Relaxed surfaces of FeBe2 (P63/mmc)

Miller indices refer to the conventional cell with roughly a = 4.2 Å, c = 6.8 Å. A slab's termination, or an adsorbate's site, needn't be the most stable one. Unless it was free, the lattice is the bulk crystal's, which may come from another functional.

A (0001) slab (16 Be and 8 Fe atoms, net moment 15.3 μB), relaxed in RPBE with the first 12 atoms held:
24
Lattice="4.2154 0 0 -2.1077 3.6506 0 0 0 26.5644" pbc="T T F"
Fe 0 2.434 10.499
Be 0 0 10.922
Fe 2.108 1.217 11.344
Be 0 1.244 12.636
Be -1.03 3.029 12.636
Be 1.03 3.029 12.636
Fe 2.108 1.217 13.928
Be 0 0 14.351
Fe 0 2.434 14.773
Be 1.077 0.622 16.065
Be 3.138 0.622 16.065
Be 2.108 2.407 16.065
Fe 2.108 1.217 7.176
Be 0 0 7.366
Fe 0 2.434 7.975
Be 1.07 0.618 9.21
Be 3.145 0.618 9.21
Be 2.108 2.415 9.21
Fe 0 2.434 17.344
Be 0 0 17.753
Fe 2.108 1.217 18.251
Be 0 1.235 19.382
Be -1.038 3.033 19.382
Be 1.038 3.033 19.382

A (0001) slab with N added as an adsorbate (48 Be, 24 Fe and 1 N atoms, net moment 45.7 μB), relaxed in RPBE with the first 54 atoms held:
73
Lattice="0 7.3012 0 -6.323 3.6506 0 0 0 26.5644" pbc="T T F"
Be 0 1.235 5.932
Be -5.253 3.033 5.932
Be -3.177 3.033 5.932
Be -1.038 3.033 5.932
Be -2.108 4.886 5.932
Be -5.285 6.684 5.932
Be -3.146 6.684 5.932
Be -1.07 6.684 5.932
Be -4.215 8.536 5.932
Fe -2.108 1.217 7.064
Fe -4.215 4.867 7.064
Fe 0 4.867 7.064
Be 0 0 7.562
Be -2.108 3.651 7.562
Be -4.215 7.301 7.562
Fe -4.215 2.434 7.97
Fe 0 2.434 7.97
Fe -2.108 6.084 7.97
Be -1.077 0.622 9.249
Be -2.108 2.407 9.249
Be -5.246 4.273 9.249
Be -3.185 4.273 9.249
Be -1.03 4.273 9.249
Be -4.215 6.057 9.249
Be 0 6.057 9.249
Be -5.293 7.923 9.249
Be -3.138 7.923 9.249
Fe -4.215 2.434 10.541
Fe 0 2.434 10.541
Fe -2.108 6.084 10.541
Be 0 0 10.964
Be -2.108 3.651 10.964
Be -4.215 7.301 10.964
Fe -2.108 1.217 11.386
Fe -4.215 4.867 11.386
Fe 0 4.867 11.386
Be 0 1.244 12.678
Be -5.246 3.029 12.678
Be -3.185 3.029 12.678
Be -1.03 3.029 12.678
Be -2.108 4.895 12.678
Be -5.293 6.679 12.678
Be -3.138 6.679 12.678
Be -1.077 6.679 12.678
Be -4.215 8.545 12.678
Fe -2.108 1.217 13.97
Fe -4.215 4.867 13.97
Fe 0 4.867 13.97
Be 0 0 14.393
Be -2.108 3.651 14.393
Be -4.215 7.301 14.393
Fe -4.215 2.434 14.815
Fe 0 2.434 14.815
Fe -2.108 6.084 14.815
Be -2.09 2.417 16.131
Be -5.247 4.248 16.076
Be -3.197 4.273 16.114
Be -1.046 4.281 16.1
Be -4.233 6.068 16.131
Be 0 6.072 16.116
Be -5.277 7.932 16.1
Be -3.126 7.924 16.114
Be -1.076 7.898 16.076
Fe 0 2.526 17.341
Fe -2.12 6.064 17.354
Fe -4.203 9.715 17.354
Be -2.203 3.692 17.938
Be -4.12 7.343 17.938
Fe 0 4.809 18.143
Be 0 7.101 18.057
Fe -1.926 1.191 18.172
Fe -4.397 4.842 18.172
N 0 1.297 18.7
